Relaxed structures from a DFT study of Zn at the Σ19 (116)[1-10] symmetric tilt grain boundary in bcc Mo

They can include metastable forms and reference structures, such as a clean host or a free molecule. Learned potentials proposed many of the starting structures, and made any amorphous part.

A periodic cell (Mo107Zn), relaxed in r2SCAN with the first 14 atoms held:
108
Lattice="4.4559 6.867 0 -4.4559 6.867 0 0 0 28.1963" pbc="T T T"
Mo 1.114 2.808 0.49
Mo -1.114 4.983 0.503
Mo 1.114 9.675 0.49
Mo -1.114 11.85 0.503
Mo -3.342 7.111 1.03
Mo 1.114 7.111 1.03
Mo -1.114 2.448 1.872
Mo -1.114 9.315 1.872
Mo -1.114 6.894 26.593
Mo 3.342 6.894 26.593
Mo 1.114 4.845 27.133
Mo 1.114 11.712 27.133
Mo -1.114 2.544 27.307
Mo -1.114 9.411 27.307
Mo 1.114 4.704 2.209
Mo 1.114 11.571 2.209
Mo -1.114 6.811 2.651
Mo 3.341 6.81 2.651
Mo 1.114 2.089 3.329
Mo 1.114 8.957 3.329
Mo -1.114 11.169 3.749
Mo -1.115 4.301 3.75
Mo -3.343 6.458 4.242
Mo 1.114 6.457 4.242
Mo -1.114 1.749 4.82
Mo -1.114 8.617 4.821
Mo 1.114 3.935 5.299
Mo 1.114 10.803 5.299
Mo -1.114 6.109 5.783
Mo 3.341 6.106 5.788
Mo -3.342 8.265 6.335
Mo 1.113 8.265 6.335
Mo -1.114 3.574 6.839
Mo -1.114 10.442 6.837
Mo -3.343 5.747 7.335
Mo 1.114 5.747 7.335
Mo -1.114 7.903 7.882
Mo 3.342 7.903 7.887
Mo 1.118 3.214 8.374
Mo 1.109 10.081 8.374
Mo -1.114 5.385 8.862
Mo 3.342 5.386 8.891
Mo -3.342 7.555 9.409
Mo 1.115 7.555 9.409
Mo -1.114 2.854 9.927
Mo -1.114 9.725 9.923
Mo 1.116 5.056 10.375
Mo 1.112 11.923 10.376
Mo -1.114 7.201 10.965
Mo 3.342 7.192 10.988
Mo 1.113 2.473 11.457
Mo 1.116 9.341 11.458
Mo -1.114 4.726 11.845
Mo -1.114 11.565 11.934
Mo -3.341 6.87 12.54
Mo 1.113 6.87 12.54
Mo -1.114 2.044 13.042
Mo -1.114 8.913 13.034
Mo 1.116 4.366 13.265
Mo 1.111 11.234 13.266
Mo 1.158 1.941 14.618
Mo -1.114 4.052 14.586
Mo 1.071 8.808 14.618
Zn -1.114 10.991 14.615
Mo 3.34 6.695 15.016
Mo -1.115 6.63 15.099
Mo 1.09 4.412 15.947
Mo 1.137 11.277 15.948
Mo -1.114 2.155 16.281
Mo -1.115 9.011 16.27
Mo -3.347 6.925 16.684
Mo 1.117 6.925 16.685
Mo -1.115 11.629 17.299
Mo -1.115 4.792 17.407
Mo 1.108 2.56 17.816
Mo 1.118 9.427 17.816
Mo -1.115 7.275 18.296
Mo 3.341 7.269 18.291
Mo 1.117 5.123 18.876
Mo 1.11 11.99 18.877
Mo -1.114 2.934 19.352
Mo -1.115 9.808 19.358
Mo -3.343 7.63 19.831
Mo 1.114 7.629 19.831
Mo -1.115 5.475 20.395
Mo 3.341 5.472 20.362
Mo 1.119 3.305 20.894
Mo 1.108 10.172 20.893
Mo -1.114 7.997 21.381
Mo 3.341 7.997 21.381
Mo -3.344 5.844 21.94
Mo 1.116 5.844 21.939
Mo -1.114 3.668 22.427
Mo -1.115 10.536 22.428
Mo -3.342 8.361 22.921
Mo 1.114 8.362 22.921
Mo -1.114 6.197 23.462
Mo 3.342 6.193 23.454
Mo 1.113 4.036 23.983
Mo 1.115 10.903 23.983
Mo -1.114 1.831 24.417
Mo -1.114 8.701 24.414
Mo -3.342 6.559 25.036
Mo 1.114 6.558 25.035
Mo -1.113 4.422 25.511
Mo -1.113 11.29 25.512
Mo 1.114 2.182 25.919
Mo 1.114 9.048 25.92

A periodic cell (Mo107Zn), relaxed in r2SCAN with the first 14 atoms held:
108
Lattice="4.4559 6.867 0 -4.4559 6.867 0 0 0 28.1963" pbc="T T T"
Mo 1.114 2.808 0.49
Mo -1.114 4.983 0.503
Mo 1.114 9.675 0.49
Mo -1.114 11.85 0.503
Mo -3.342 7.111 1.03
Mo 1.114 7.111 1.03
Mo -1.114 2.448 1.872
Mo -1.114 9.315 1.872
Mo -1.114 6.894 26.593
Mo 3.342 6.894 26.593
Mo 1.114 4.845 27.133
Mo 1.114 11.712 27.133
Mo -1.114 2.544 27.307
Mo -1.114 9.411 27.307
Mo 1.114 4.686 2.211
Mo 1.114 11.551 2.212
Mo -1.115 6.79 2.645
Mo 3.342 6.79 2.645
Mo 1.114 2.055 3.326
Mo 1.114 8.917 3.322
Mo -1.115 4.265 3.746
Mo -1.112 11.131 3.747
Mo -3.342 6.413 4.236
Mo 1.114 6.409 4.244
Mo -1.113 8.558 4.815
Mo 3.342 8.559 4.815
Mo 1.115 3.873 5.293
Mo 1.115 10.738 5.293
Mo -1.111 6.039 5.774
Mo 3.34 6.039 5.774
Mo -3.341 8.184 6.333
Mo 1.115 8.184 6.332
Mo -1.108 3.488 6.826
Mo -1.118 10.355 6.826
Mo -3.341 5.654 7.316
Mo 1.115 5.651 7.351
Mo -1.112 7.799 7.884
Mo 3.342 7.799 7.883
Mo 1.115 3.11 8.358
Mo 1.115 9.969 8.364
Mo -1.109 5.282 8.845
Mo 3.34 5.282 8.845
Mo -3.34 7.429 9.405
Mo 1.116 7.421 9.411
Mo -1.118 2.711 9.9
Mo -1.107 9.578 9.9
Mo 1.115 11.805 10.314
Mo 1.115 4.901 10.428
Mo -1.104 7.054 11.01
Mo 3.337 7.055 11.009
Mo 1.116 2.267 11.426
Mo 1.115 9.156 11.429
Mo -1.143 4.541 11.791
Mo -1.082 11.409 11.792
Mo -3.341 6.732 12.562
Mo 1.115 6.786 12.642
Mo -1.078 1.997 13.068
Zn 1.115 4.203 13.121
Mo -1.149 8.864 13.068
Mo 1.114 11.023 13.151
Mo -1.102 4.27 14.48
Mo -1.124 11.135 14.481
Mo 1.115 1.986 14.635
Mo 1.115 8.866 14.635
Mo -1.123 6.785 15.159
Mo 3.351 6.785 15.158
Mo 1.115 4.59 15.813
Mo 1.114 11.472 15.904
Mo -1.115 2.354 16.259
Mo -1.112 9.221 16.26
Mo -3.342 7.085 16.735
Mo 1.114 7.082 16.709
Mo -1.111 4.933 17.356
Mo -1.117 11.8 17.356
Mo 1.114 2.725 17.794
Mo 1.114 9.589 17.795
Mo -1.113 7.421 18.303
Mo 3.34 7.421 18.303
Mo 1.114 5.246 18.836
Mo -3.342 5.245 18.867
Mo -1.11 3.065 19.346
Mo -1.117 9.932 19.346
Mo -3.342 7.749 19.838
Mo 1.114 7.75 19.832
Mo -1.113 5.585 20.383
Mo 3.341 5.585 20.383
Mo 1.114 3.408 20.884
Mo 1.114 10.273 20.884
Mo -1.114 8.094 21.385
Mo 3.342 8.094 21.385
Mo -3.342 5.931 21.934
Mo 1.115 5.93 21.928
Mo -1.114 3.75 22.423
Mo -1.113 10.617 22.423
Mo -3.341 8.437 22.919
Mo 1.115 8.436 22.919
Mo -1.112 6.26 23.46
Mo 3.342 6.26 23.46
Mo 1.114 4.092 23.978
Mo 1.115 10.957 23.977
Mo -1.113 1.883 24.414
Mo -1.114 8.75 24.414
Mo -3.342 6.594 25.036
Mo 1.114 6.594 25.036
Mo -1.113 4.454 25.514
Mo -1.114 11.321 25.514
Mo 1.114 2.211 25.917
Mo 1.114 9.078 25.917

A periodic cell (Mo108Zn), relaxed in r2SCAN with the first 14 atoms held:
109
Lattice="4.4559 6.867 0 -4.4559 6.867 0 0 0 28.1963" pbc="T T T"
Mo 1.114 2.808 0.49
Mo -1.114 4.983 0.503
Mo 1.114 9.675 0.49
Mo -1.114 11.85 0.503
Mo -3.342 7.111 1.03
Mo 1.114 7.111 1.03
Mo -1.114 2.448 1.872
Mo -1.114 9.315 1.872
Mo -1.114 6.894 26.593
Mo 3.342 6.894 26.593
Mo 1.114 4.845 27.133
Mo 1.114 11.712 27.133
Mo -1.114 2.544 27.307
Mo -1.114 9.411 27.307
Mo 1.115 4.698 2.184
Mo 1.115 11.566 2.186
Mo -1.114 6.801 2.619
Mo 3.343 6.8 2.619
Mo 1.115 2.071 3.299
Mo 1.115 8.938 3.296
Mo -1.113 4.289 3.716
Mo -1.113 11.156 3.716
Mo -3.341 6.438 4.202
Mo 1.115 6.438 4.199
Mo -1.111 1.724 4.778
Mo -1.113 8.591 4.778
Mo 1.116 3.909 5.245
Mo 1.116 10.776 5.246
Mo -1.113 6.078 5.726
Mo 3.345 6.078 5.726
Mo -3.34 8.228 6.274
Mo 1.116 8.233 6.261
Mo -1.113 3.533 6.772
Mo -1.111 10.4 6.772
Mo -3.339 5.704 7.267
Mo 1.116 5.705 7.257
Mo -1.113 7.856 7.804
Mo 3.346 7.856 7.804
Mo 1.116 3.16 8.297
Mo 1.117 10.035 8.298
Mo -1.112 5.335 8.78
Mo 3.345 5.335 8.78
Mo -3.338 7.489 9.319
Mo 1.118 7.515 9.263
Mo -1.112 2.792 9.84
Mo -1.109 9.659 9.84
Mo 1.118 4.975 10.244
Mo 1.117 11.856 10.294
Mo -1.118 7.133 10.867
Mo 3.354 7.133 10.867
Mo 1.117 2.359 11.352
Mo 1.118 9.294 11.369
Mo -1.122 4.617 11.765
Mo -1.098 11.483 11.765
Mo 1.118 6.844 12.167
Mo -3.337 6.811 12.457
Mo -1.13 2.009 13.031
Mo -1.091 8.875 13.033
Mo 1.118 4.154 13.099
Mo 1.117 11.17 13.206
Zn 1.116 6.246 14.507
Mo 1.117 1.878 14.563
Mo -1.087 4.111 14.576
Mo -1.134 10.978 14.576
Mo 1.118 8.823 14.65
Mo -1.291 6.659 15.266
Mo 3.523 6.659 15.267
Mo 1.117 11.266 16.002
Mo 1.117 4.315 16.056
Mo -1.111 2.185 16.333
Mo -1.111 9.052 16.333
Mo -3.34 6.932 16.848
Mo 1.116 6.957 16.941
Mo -1.116 4.779 17.465
Mo -1.108 11.646 17.465
Mo 1.116 2.559 17.905
Mo 1.116 9.451 17.893
Mo -1.109 7.289 18.4
Mo 3.341 7.289 18.4
Mo 1.117 5.122 18.968
Mo 1.116 11.986 18.956
Mo -1.115 2.942 19.428
Mo -1.107 9.809 19.428
Mo -3.34 7.636 19.929
Mo 1.116 7.642 19.941
Mo -1.11 5.481 20.458
Mo 3.343 5.481 20.458
Mo 1.116 3.312 20.959
Mo 1.116 10.178 20.959
Mo -1.114 8.005 21.452
Mo 3.345 8.005 21.451
Mo -3.34 5.851 21.997
Mo 1.116 5.853 21.997
Mo -1.111 3.676 22.482
Mo -1.113 10.543 22.482
Mo -3.34 8.37 22.976
Mo 1.116 8.37 22.979
Mo -1.113 6.202 23.503
Mo 3.345 6.203 23.503
Mo 1.116 4.043 24.022
Mo 1.116 10.908 24.021
Mo -1.112 1.836 24.45
Mo -1.114 8.703 24.45
Mo -3.34 6.562 25.068
Mo 1.115 6.562 25.067
Mo -1.113 4.428 25.538
Mo -1.112 11.295 25.538
Mo 1.114 2.186 25.943
Mo 1.114 9.051 25.945

A periodic cell (Mo108Zn), relaxed in r2SCAN with the first 14 atoms held:
109
Lattice="4.4559 6.867 0 -4.4559 6.867 0 0 0 28.1963" pbc="T T T"
Mo 1.114 2.808 0.49
Mo -1.114 4.983 0.503
Mo 1.114 9.675 0.49
Mo -1.114 11.85 0.503
Mo -3.342 7.111 1.03
Mo 1.114 7.111 1.03
Mo -1.114 2.448 1.872
Mo -1.114 9.315 1.872
Mo -1.114 6.894 26.593
Mo 3.342 6.894 26.593
Mo 1.114 4.845 27.133
Mo 1.114 11.712 27.133
Mo -1.114 2.544 27.307
Mo -1.114 9.411 27.307
Mo 1.113 4.692 2.185
Mo 1.114 11.559 2.185
Mo -1.115 6.793 2.615
Mo 3.341 6.792 2.616
Mo 1.114 2.055 3.295
Mo 1.113 8.922 3.295
Mo -1.115 4.273 3.713
Mo -1.115 11.142 3.712
Mo -3.342 6.42 4.199
Mo 1.113 6.42 4.2
Mo -1.114 8.568 4.771
Mo 3.342 8.569 4.77
Mo 1.115 3.884 5.243
Mo 1.113 10.751 5.243
Mo -1.114 6.05 5.722
Mo 3.342 6.053 5.72
Mo -3.342 8.198 6.268
Mo 1.113 8.197 6.269
Mo -1.114 3.5 6.768
Mo -1.114 10.367 6.765
Mo -3.344 5.668 7.259
Mo 1.115 5.667 7.259
Mo -1.114 7.81 7.795
Mo 3.342 7.818 7.79
Mo 1.109 3.116 8.292
Mo 1.119 9.983 8.293
Mo -1.114 5.289 8.775
Mo 3.342 5.29 8.756
Mo -3.345 7.451 9.309
Mo 1.119 7.451 9.309
Mo -1.113 2.745 9.833
Mo -1.113 9.579 9.809
Mo 1.109 4.934 10.259
Mo 1.121 11.802 10.26
Mo 3.342 7.093 10.794
Mo -1.113 7.078 10.866
Mo 1.109 2.333 11.38
Mo 1.12 9.2 11.381
Mo -1.114 11.298 11.66
Mo -1.113 4.554 11.751
Mo -3.206 6.786 12.403
Mo 0.982 6.786 12.404
Mo -1.114 2.031 13.037
Mo -1.114 8.831 13.113
Mo 1.13 4.234 13.164
Zn 3.346 6.306 13.242
Mo 1.098 11.101 13.164
Mo 1.101 1.953 14.644
Mo -1.114 4.187 14.557
Mo 1.126 8.822 14.646
Mo -1.115 10.972 14.612
Mo -1.116 6.713 15.228
Mo 3.339 6.72 15.592
Mo 1.104 4.484 15.985
Mo 1.122 11.352 15.984
Mo -1.115 9.109 16.344
Mo -1.115 2.296 16.361
Mo -3.325 7.006 16.848
Mo 1.093 7.006 16.849
Mo -1.115 4.849 17.445
Mo -1.115 11.703 17.489
Mo 1.114 2.646 17.885
Mo 1.111 9.513 17.885
Mo -1.116 7.345 18.392
Mo 3.34 7.368 18.469
Mo -3.341 5.183 18.954
Mo 1.111 5.183 18.954
Mo -1.115 3.004 19.43
Mo -1.115 9.865 19.427
Mo -3.339 7.692 19.923
Mo 1.11 7.692 19.923
Mo -1.115 5.531 20.457
Mo 3.341 5.531 20.467
Mo 1.113 3.355 20.956
Mo 1.114 10.223 20.956
Mo -1.115 8.048 21.449
Mo 3.341 8.052 21.469
Mo -3.341 5.891 21.996
Mo 1.112 5.891 21.997
Mo -1.114 3.713 22.482
Mo -1.114 10.579 22.483
Mo -3.34 8.402 22.971
Mo 1.113 8.402 22.971
Mo -1.113 6.232 23.504
Mo 3.342 6.23 23.507
Mo 1.114 4.067 24.018
Mo 1.114 10.934 24.019
Mo -1.114 8.726 24.448
Mo -1.114 1.86 24.452
Mo -3.341 6.579 25.069
Mo 1.114 6.579 25.068
Mo -1.113 4.443 25.54
Mo -1.114 11.308 25.541
Mo 1.114 2.198 25.942
Mo 1.114 9.065 25.942

A periodic cell (Mo107Zn), relaxed in r2SCAN with the first 14 atoms held:
108
Lattice="4.4559 6.867 0 -4.4559 6.867 0 0 0 28.1963" pbc="T T T"
Mo 1.114 2.808 0.49
Mo -1.114 4.983 0.503
Mo 1.114 9.675 0.49
Mo -1.114 11.85 0.503
Mo -3.342 7.111 1.03
Mo 1.114 7.111 1.03
Mo -1.114 2.448 1.872
Mo -1.114 9.315 1.872
Mo -1.114 6.894 26.593
Mo 3.342 6.894 26.593
Mo 1.114 4.845 27.133
Mo 1.114 11.712 27.133
Mo -1.114 2.544 27.307
Mo -1.114 9.411 27.307
Mo 1.114 4.702 2.202
Mo 1.114 11.568 2.203
Mo -1.114 6.808 2.638
Mo 3.341 6.808 2.639
Mo 1.113 2.085 3.321
Mo 1.113 8.951 3.324
Mo -1.114 4.299 3.737
Mo -1.115 11.166 3.737
Mo -3.343 6.452 4.231
Mo 1.113 6.452 4.228
Mo -1.114 1.742 4.801
Mo -1.114 8.609 4.801
Mo 1.114 3.924 5.284
Mo 1.114 10.792 5.281
Mo -1.112 6.097 5.762
Mo 3.339 6.097 5.762
Mo -3.343 8.249 6.318
Mo 1.113 8.247 6.325
Mo -1.118 3.561 6.813
Mo -1.111 10.428 6.813
Mo -3.343 5.734 7.318
Mo 1.113 5.727 7.313
Mo -1.112 7.892 7.843
Mo 3.339 7.892 7.842
Mo 1.113 10.068 8.345
Mo 1.113 3.194 8.356
Mo -1.113 5.368 8.834
Mo 3.34 5.369 8.834
Mo -3.342 7.523 9.375
Mo 1.114 7.535 9.389
Mo -1.111 2.829 9.892
Mo -1.117 9.696 9.892
Mo 1.114 5.04 10.345
Mo 1.113 11.879 10.333
Mo -1.136 7.181 10.902
Mo 3.363 7.182 10.902
Mo 1.113 2.431 11.427
Mo 1.115 9.318 11.424
Mo -1.114 4.71 11.828
Mo -1.117 11.576 11.828
Mo -3.342 6.828 12.498
Zn 1.115 6.863 12.645
Mo -1.174 1.965 13.035
Mo -1.055 8.831 13.037
Mo 1.113 4.176 13.196
Mo 1.114 11.193 13.221
Mo 1.115 1.881 14.59
Mo -1.102 4.045 14.571
Mo -1.126 10.914 14.57
Mo 1.113 8.797 14.682
Mo -1.13 6.619 15.136
Mo 3.355 6.62 15.136
Mo 1.114 4.433 15.961
Mo 1.113 11.292 15.963
Mo -1.109 2.166 16.3
Mo -1.12 9.033 16.3
Mo -3.343 6.929 16.74
Mo 1.113 6.943 16.746
Mo -1.108 4.789 17.407
Mo -1.121 11.655 17.407
Mo 1.113 2.57 17.825
Mo 1.114 9.449 17.848
Mo -1.112 7.289 18.328
Mo 3.338 7.288 18.329
Mo 1.113 5.127 18.904
Mo 1.114 11.998 18.899
Mo -1.116 2.944 19.378
Mo -1.112 9.812 19.377
Mo -3.342 7.64 19.864
Mo 1.114 7.64 19.865
Mo -1.114 5.485 20.408
Mo 3.342 5.485 20.408
Mo 1.114 3.312 20.91
Mo 1.114 10.181 20.918
Mo -1.115 8.005 21.406
Mo 3.342 8.005 21.405
Mo -3.342 5.852 21.956
Mo 1.114 5.853 21.958
Mo -1.113 3.676 22.445
Mo -1.115 10.543 22.445
Mo -3.342 8.37 22.939
Mo 1.114 8.37 22.939
Mo -1.114 6.202 23.474
Mo 3.342 6.203 23.473
Mo 1.114 4.042 23.994
Mo 1.115 10.909 23.996
Mo -1.114 1.837 24.427
Mo -1.114 8.704 24.427
Mo -3.342 6.562 25.046
Mo 1.114 6.563 25.047
Mo -1.114 4.428 25.522
Mo -1.114 11.294 25.522
Mo 1.114 2.185 25.928
Mo 1.113 9.052 25.928

A periodic cell (Mo107Zn), relaxed in r2SCAN with the first 14 atoms held:
108
Lattice="4.4559 6.867 0 -4.4559 6.867 0 0 0 28.1963" pbc="T T T"
Mo 1.114 2.808 0.49
Mo -1.114 4.983 0.503
Mo 1.114 9.675 0.49
Mo -1.114 11.85 0.503
Mo -3.342 7.111 1.03
Mo 1.114 7.111 1.03
Mo -1.114 2.448 1.872
Mo -1.114 9.315 1.872
Mo -1.114 6.894 26.593
Mo 3.342 6.894 26.593
Mo 1.114 4.845 27.133
Mo 1.114 11.712 27.133
Mo -1.114 2.544 27.307
Mo -1.114 9.411 27.307
Mo 1.115 4.695 2.202
Mo 1.115 11.562 2.202
Mo -1.114 6.799 2.639
Mo 3.342 6.798 2.638
Mo 1.114 2.067 3.317
Mo 1.114 8.933 3.317
Mo -1.113 4.282 3.736
Mo -1.114 11.148 3.737
Mo -3.342 6.431 4.228
Mo 1.115 6.431 4.229
Mo -1.113 1.717 4.804
Mo -1.113 8.582 4.803
Mo 1.116 3.899 5.28
Mo 1.115 10.765 5.28
Mo -1.113 6.067 5.764
Mo 3.343 6.068 5.762
Mo -3.34 8.216 6.313
Mo 1.115 8.216 6.314
Mo -1.113 3.523 6.809
Mo -1.113 10.387 6.813
Mo -3.341 5.692 7.309
Mo 1.116 5.692 7.309
Mo -1.113 7.839 7.855
Mo 3.343 7.841 7.857
Mo 1.113 3.145 8.346
Mo 1.118 10.012 8.346
Mo -1.113 5.323 8.836
Mo 3.344 5.319 8.827
Mo -3.342 7.477 9.378
Mo 1.118 7.476 9.378
Mo -1.112 2.773 9.879
Mo -1.112 9.629 9.896
Mo 1.122 4.973 10.322
Mo 1.111 11.84 10.323
Mo -1.111 7.103 10.962
Mo 3.345 7.115 10.954
Mo 1.122 2.355 11.417
Mo 1.111 9.222 11.417
Mo -1.111 4.609 11.805
Mo -1.112 11.471 11.796
Mo -3.337 6.77 12.533
Mo 1.115 6.772 12.533
Mo -1.111 2.025 13.012
Mo -1.113 8.841 13.074
Mo 1.129 4.21 13.181
Mo 1.102 11.074 13.181
Mo 1.069 1.904 14.636
Mo -1.112 4.153 14.554
Mo 1.165 8.772 14.638
Mo -1.112 10.917 14.568
Zn 3.344 6.778 14.922
Mo -1.112 6.69 15.157
Mo 1.114 4.53 15.944
Mo 1.119 11.399 15.943
Mo -1.113 2.269 16.304
Mo -1.111 9.118 16.286
Mo -3.317 7.017 16.784
Mo 1.093 7.017 16.783
Mo -1.112 4.842 17.403
Mo -1.112 11.742 17.385
Mo 1.119 2.648 17.832
Mo 1.112 9.514 17.832
Mo -1.113 7.345 18.329
Mo 3.343 7.361 18.324
Mo -3.342 5.188 18.899
Mo 1.118 5.189 18.899
Mo -1.112 3.009 19.38
Mo -1.112 9.873 19.363
Mo -3.342 7.7 19.876
Mo 1.118 7.699 19.876
Mo -1.112 5.535 20.4
Mo 3.343 5.528 20.406
Mo 1.113 3.36 20.913
Mo 1.118 10.227 20.913
Mo -1.113 8.045 21.4
Mo 3.343 8.044 21.396
Mo -3.342 5.891 21.956
Mo 1.117 5.891 21.956
Mo -1.112 3.711 22.443
Mo -1.112 10.577 22.439
Mo -3.34 8.403 22.942
Mo 1.115 8.403 22.942
Mo -1.112 6.231 23.472
Mo 3.343 6.231 23.474
Mo 1.116 4.066 23.993
Mo 1.114 10.934 23.994
Mo -1.113 1.859 24.422
Mo -1.113 8.727 24.425
Mo -3.341 6.578 25.048
Mo 1.115 6.578 25.048
Mo -1.112 4.439 25.522
Mo -1.113 11.306 25.521
Mo 1.114 2.197 25.928
Mo 1.114 9.064 25.929

A slab (Mo107Zn), relaxed in r2SCAN with the first 14 atoms held:
108
Lattice="4.4559 6.867 0 -4.4559 6.867 0 0 0 39.98" pbc="T T F"
Mo -1.113 6.954 18.646
Mo 3.343 6.954 18.646
Mo 1.115 4.88 19.193
Mo 1.115 11.747 19.193
Mo -1.113 2.616 19.312
Mo -1.113 9.483 19.312
Mo 1.115 2.745 20.704
Mo -1.113 4.949 20.741
Mo 1.115 9.612 20.704
Mo -1.113 11.816 20.741
Mo -3.341 7.062 21.288
Mo 1.115 7.062 21.288
Mo -1.113 2.389 22.086
Mo -1.113 9.256 22.086
Mo -1.113 4.189 6.502
Mo -1.113 11.056 6.502
Mo 1.115 1.944 7
Mo 1.115 8.811 7
Mo -1.113 6.534 7.425
Mo 3.343 6.534 7.425
Mo 1.115 4.444 7.797
Mo 1.114 11.31 7.797
Mo -1.113 2.325 8.277
Mo -1.113 9.192 8.277
Mo -3.341 7.012 8.817
Mo 1.115 7.012 8.817
Mo -1.113 4.852 9.399
Mo -1.113 11.719 9.398
Mo 1.115 2.684 9.898
Mo 1.115 9.551 9.898
Mo -1.113 7.371 10.407
Mo 3.343 7.371 10.407
Mo -3.341 5.199 10.885
Mo 1.115 5.199 10.885
Mo -1.113 3.02 11.397
Mo -1.113 9.887 11.397
Mo -3.341 7.718 11.908
Mo 1.115 7.718 11.908
Mo -1.113 5.557 12.441
Mo 3.343 5.556 12.441
Mo 1.115 3.395 12.954
Mo 1.115 10.262 12.954
Mo -1.113 8.083 13.437
Mo 3.343 8.083 13.437
Mo -3.341 5.924 13.976
Mo 1.115 5.924 13.976
Mo -1.113 3.75 14.47
Mo -1.113 10.617 14.47
Mo -3.341 8.437 14.959
Mo 1.115 8.437 14.959
Mo -1.113 6.271 15.512
Mo 3.343 6.271 15.512
Mo 1.115 4.117 16.024
Mo 1.115 10.984 16.024
Mo -1.113 1.905 16.448
Mo -1.113 8.771 16.449
Mo -3.341 6.631 17.088
Mo 1.115 6.631 17.088
Mo -1.113 4.504 17.548
Mo -1.113 11.371 17.549
Mo 1.115 2.262 17.933
Mo 1.115 9.129 17.933
Mo 1.115 4.638 22.429
Mo 1.115 11.504 22.429
Mo -1.113 6.748 22.876
Mo 3.343 6.748 22.875
Mo 1.115 2.021 23.544
Mo 1.114 8.888 23.544
Mo -1.113 4.237 23.959
Mo -1.113 11.101 23.962
Mo -3.342 6.387 24.459
Mo 1.115 6.387 24.459
Mo -1.113 8.548 25.032
Mo 3.342 8.547 25.036
Mo 1.115 3.866 25.505
Mo 1.113 10.733 25.505
Mo -1.114 6.038 26.006
Mo 3.342 6.038 26.003
Mo -3.341 8.197 26.542
Mo 1.113 8.197 26.542
Mo -1.114 3.503 27.029
Mo -1.114 10.369 27.045
Mo -3.34 5.67 27.541
Mo 1.113 5.67 27.541
Mo -1.114 7.824 28.072
Mo 3.342 7.827 28.082
Mo 1.12 3.131 28.574
Mo 1.108 9.998 28.574
Mo -1.114 5.305 29.09
Mo 3.342 5.309 29.091
Mo -3.344 7.484 29.57
Mo 1.116 7.484 29.57
Mo -1.114 2.808 30.085
Mo -1.114 9.64 30.124
Mo 1.113 4.966 30.587
Mo 1.115 11.833 30.587
Mo -1.114 7.092 31.157
Mo 3.342 7.112 31.166
Mo 1.092 2.438 31.674
Mo 1.135 9.305 31.674
Mo -1.114 11.456 32.144
Mo -1.114 4.539 32.204
Mo -3.322 6.654 32.552
Mo 1.093 6.654 32.552
Mo -1.114 2.094 32.977
Zn -1.114 8.905 33.141
Mo 1.177 4.235 33.448
Mo 1.05 11.102 33.448

A slab (Mo107Zn), relaxed in r2SCAN with the first 14 atoms held:
108
Lattice="4.4559 6.867 0 -4.4559 6.867 0 0 0 39.98" pbc="T T F"
Mo -1.113 6.954 18.646
Mo 3.343 6.954 18.646
Mo 1.115 4.88 19.193
Mo 1.115 11.747 19.193
Mo -1.113 2.616 19.312
Mo -1.113 9.483 19.312
Mo 1.115 2.745 20.704
Mo -1.113 4.949 20.741
Mo 1.115 9.612 20.704
Mo -1.113 11.816 20.741
Mo -3.341 7.062 21.288
Mo 1.115 7.062 21.288
Mo -1.113 2.389 22.086
Mo -1.113 9.256 22.086
Zn -1.113 10.925 6.401
Mo -1.113 4.121 6.503
Mo 1.22 2.058 6.974
Mo 1.01 8.925 6.974
Mo -1.113 6.5 7.451
Mo 3.343 6.598 7.476
Mo 1.085 4.407 7.825
Mo 1.145 11.274 7.825
Mo -1.113 2.304 8.269
Mo -1.113 9.129 8.328
Mo -3.364 7.003 8.807
Mo 1.139 7.003 8.807
Mo -1.113 11.722 9.327
Mo -1.113 4.849 9.389
Mo 1.109 2.671 9.903
Mo 1.121 9.538 9.903
Mo -1.113 7.36 10.401
Mo 3.343 7.374 10.423
Mo -3.347 5.196 10.895
Mo 1.121 5.195 10.895
Mo -1.113 3.007 11.393
Mo -1.113 9.882 11.391
Mo -3.337 7.71 11.908
Mo 1.111 7.71 11.908
Mo -1.113 5.543 12.435
Mo 3.343 5.555 12.416
Mo 1.117 3.387 12.957
Mo 1.113 10.254 12.957
Mo -1.113 8.076 13.434
Mo 3.343 8.082 13.449
Mo -3.342 5.922 13.98
Mo 1.116 5.922 13.98
Mo -1.113 3.746 14.467
Mo -1.113 10.613 14.469
Mo -3.341 8.434 14.959
Mo 1.115 8.434 14.959
Mo -1.113 6.268 15.509
Mo 3.343 6.265 15.507
Mo 1.115 4.113 16.025
Mo 1.115 10.98 16.025
Mo -1.113 8.77 16.445
Mo -1.113 1.901 16.452
Mo -3.341 6.629 17.091
Mo 1.115 6.629 17.091
Mo -1.113 4.501 17.546
Mo -1.113 11.368 17.545
Mo 1.116 2.26 17.933
Mo 1.114 9.127 17.933
Mo 1.115 4.636 22.432
Mo 1.115 11.503 22.432
Mo -1.113 6.748 22.876
Mo 3.343 6.748 22.875
Mo 1.115 2.021 23.544
Mo 1.115 8.888 23.544
Mo -1.113 4.237 23.96
Mo -1.113 11.104 23.96
Mo -3.341 6.387 24.46
Mo 1.115 6.387 24.46
Mo -1.113 8.546 25.034
Mo 3.343 8.546 25.034
Mo 1.115 3.864 25.512
Mo 1.115 10.732 25.512
Mo -1.112 6.036 26.004
Mo 3.343 6.036 26.004
Mo -3.34 8.194 26.545
Mo 1.116 8.194 26.545
Mo -1.112 3.506 27.028
Mo -1.112 10.373 27.028
Mo -3.34 5.668 27.539
Mo 1.116 5.668 27.539
Mo -1.112 7.827 28.076
Mo 3.343 7.827 28.076
Mo 1.116 3.129 28.585
Mo 1.116 9.996 28.585
Mo -1.112 5.307 29.096
Mo 3.344 5.307 29.096
Mo -3.34 7.479 29.575
Mo 1.116 7.479 29.575
Mo -1.112 2.791 30.084
Mo -1.112 9.658 30.084
Mo 1.116 4.958 30.584
Mo 1.116 11.825 30.584
Mo -1.112 7.117 31.166
Mo 3.344 7.117 31.166
Mo 1.116 2.43 31.706
Mo 1.116 9.297 31.706
Mo -1.112 4.55 32.185
Mo -1.112 11.417 32.185
Mo -3.34 6.638 32.557
Mo 1.116 6.638 32.557
Mo -1.112 2.055 32.983
Mo -1.112 8.922 32.983
Mo 1.116 4.292 33.48
Mo 1.116 11.159 33.48
